Relaxed structures from a DFT study of CH3CH adsorbed on N/Ti-terminated TiN(100)

They can include metastable forms and reference structures, such as a clean host or a free molecule. Learned potentials proposed many of the starting structures, and made any amorphous part.

A slab (C2H4N48Ti48), relaxed in rev-vdW-DF2 with the first 48 atoms held:
102
Lattice="10.7848 0 0 -4.148 9.9552 0 0 0 22.5" pbc="T T F"
N 0.01 0 6
Ti 2.084 0.415 6
N 4.158 0.83 6
Ti 6.232 1.244 6
N 8.306 1.659 6
Ti -0.405 2.074 6
N 1.669 2.489 6
Ti 3.743 2.904 6
N 5.817 3.318 6
Ti 7.891 3.733 6
N -0.82 4.148 6
Ti 1.254 4.563 6
N 3.328 4.978 6
Ti 5.402 5.392 6
N 7.476 5.807 6
Ti -1.234 6.222 6
N 0.84 6.637 6
Ti 2.914 7.052 6
N 4.988 7.466 6
Ti 7.062 7.881 6
N -1.649 8.296 6
Ti 0.425 8.711 6
N 2.499 9.126 6
Ti 4.573 9.54 6
Ti 0.01 0 8.115
N 2.084 0.415 8.115
Ti 4.158 0.83 8.115
N 6.232 1.244 8.115
Ti 8.306 1.659 8.115
N -0.405 2.074 8.115
Ti 1.669 2.489 8.115
N 3.743 2.904 8.115
Ti 5.817 3.318 8.115
N 7.891 3.733 8.115
Ti -0.82 4.148 8.115
N 1.254 4.563 8.115
Ti 3.328 4.978 8.115
N 5.402 5.392 8.115
Ti 7.476 5.807 8.115
N -1.234 6.222 8.115
Ti 0.84 6.637 8.115
N 2.914 7.052 8.115
Ti 4.988 7.466 8.115
N 7.062 7.881 8.115
Ti -1.649 8.296 8.115
N 0.425 8.711 8.115
Ti 2.499 9.126 8.115
N 4.573 9.54 8.115
Ti 2.066 0.406 10.226
N 4.158 0.829 10.239
Ti 6.237 1.246 10.207
N 8.305 1.66 10.242
Ti -0.407 2.071 10.204
N 1.669 2.491 10.24
Ti 3.747 2.907 10.209
N 5.817 3.316 10.237
Ti 7.887 3.737 10.226
N -0.819 4.15 10.239
Ti 1.253 4.565 10.211
N 3.326 4.975 10.238
Ti 5.403 5.399 10.229
N 7.476 5.814 10.24
Ti -1.242 6.231 10.229
N 0.841 6.635 10.239
Ti 2.92 7.049 10.225
N 4.99 7.469 10.234
Ti 7.063 7.903 10.239
N -1.65 8.297 10.241
Ti 0.416 8.704 10.222
N 2.501 9.127 10.239
Ti 4.595 9.539 10.227
N 0.009 0 10.262
Ti 4.162 0.843 12.226
Ti 8.291 1.671 12.236
Ti 1.679 2.497 12.229
Ti 5.806 3.306 12.231
Ti -0.806 4.147 12.231
Ti 3.323 4.96 12.23
Ti 7.485 5.711 12.225
Ti 0.855 6.627 12.234
Ti 4.895 7.431 12.227
Ti -1.561 8.302 12.24
Ti 2.482 9.137 12.228
Ti -0.012 0.079 12.332
N 2.103 0.43 12.347
N 6.231 1.244 12.381
N -0.404 2.08 12.395
N 3.741 2.902 12.382
N 7.892 3.721 12.399
N 1.253 4.561 12.384
N 5.402 5.387 12.39
N -1.242 6.218 12.394
N 2.902 7.046 12.398
N 0.433 8.714 12.397
N 4.562 9.536 12.376
N 7.066 7.863 12.481
C 7.106 8.502 13.795
H -2.637 8.636 14.208
H 5.151 7.905 14.597
C 6.229 7.87 14.863
H 6.481 6.814 15.084
H 6.307 8.44 15.801

A slab (C2H4N48Ti48), relaxed in rev-vdW-DF2 with the first 48 atoms held:
102
Lattice="10.7848 0 0 -4.148 9.9552 0 0 0 22.5" pbc="T T F"
N 0.01 0 6
Ti 2.084 0.415 6
N 4.158 0.83 6
Ti 6.232 1.244 6
N 8.306 1.659 6
Ti -0.405 2.074 6
N 1.669 2.489 6
Ti 3.743 2.904 6
N 5.817 3.318 6
Ti 7.891 3.733 6
N -0.82 4.148 6
Ti 1.254 4.563 6
N 3.328 4.978 6
Ti 5.402 5.392 6
N 7.476 5.807 6
Ti -1.234 6.222 6
N 0.84 6.637 6
Ti 2.914 7.052 6
N 4.988 7.466 6
Ti 7.062 7.881 6
N -1.649 8.296 6
Ti 0.425 8.711 6
N 2.499 9.126 6
Ti 4.573 9.54 6
Ti 0.01 0 8.115
N 2.084 0.415 8.115
Ti 4.158 0.83 8.115
N 6.232 1.244 8.115
Ti 8.306 1.659 8.115
N -0.405 2.074 8.115
Ti 1.669 2.489 8.115
N 3.743 2.904 8.115
Ti 5.817 3.318 8.115
N 7.891 3.733 8.115
Ti -0.82 4.148 8.115
N 1.254 4.563 8.115
Ti 3.328 4.978 8.115
N 5.402 5.392 8.115
Ti 7.476 5.807 8.115
N -1.234 6.222 8.115
Ti 0.84 6.637 8.115
N 2.914 7.052 8.115
Ti 4.988 7.466 8.115
N 7.062 7.881 8.115
Ti -1.649 8.296 8.115
N 0.425 8.711 8.115
Ti 2.499 9.126 8.115
N 4.573 9.54 8.115
N 0.01 0 10.243
Ti 2.081 0.404 10.22
N 4.156 0.834 10.244
Ti 6.233 1.26 10.219
N 8.303 1.663 10.243
Ti -0.412 2.068 10.222
N 1.668 2.487 10.246
Ti 3.737 2.947 10.228
Ti 7.877 3.727 10.222
N -0.814 4.149 10.246
Ti 1.297 4.573 10.225
N 3.329 4.978 10.241
Ti 5.362 5.382 10.223
N 7.471 5.806 10.246
Ti -1.22 6.228 10.222
Ti 2.919 7.01 10.225
N 4.989 7.469 10.246
Ti 7.07 7.888 10.221
N -1.646 8.293 10.242
Ti 0.424 8.695 10.218
N 2.5 9.121 10.245
Ti 4.575 9.553 10.219
N 5.811 3.323 10.253
N 0.846 6.632 10.251
Ti 0.01 0 12.237
Ti 4.155 0.822 12.23
Ti 8.3 1.664 12.238
Ti 1.671 2.486 12.242
Ti -0.827 4.144 12.231
Ti 7.483 5.812 12.232
Ti 0.849 6.634 12.25
Ti 4.987 7.47 12.236
Ti -1.644 8.291 12.237
Ti 2.5 9.132 12.231
N 3.734 2.862 12.342
Ti 5.81 3.322 12.253
N 2.085 0.41 12.383
N 6.226 1.247 12.387
N -0.409 2.075 12.384
N 7.888 3.739 12.387
N 1.239 4.546 12.352
N 5.419 5.415 12.36
N -1.23 6.217 12.387
N 2.921 7.085 12.359
N 7.064 7.881 12.384
N 0.43 8.709 12.385
N 4.572 9.543 12.384
Ti 3.334 4.975 12.587
C 3.326 4.764 14.571
H 1.729 3.298 14.795
H 3.997 5.374 15.204
C 2.574 3.743 15.362
H 3.225 2.896 15.666
H 2.146 4.144 16.3
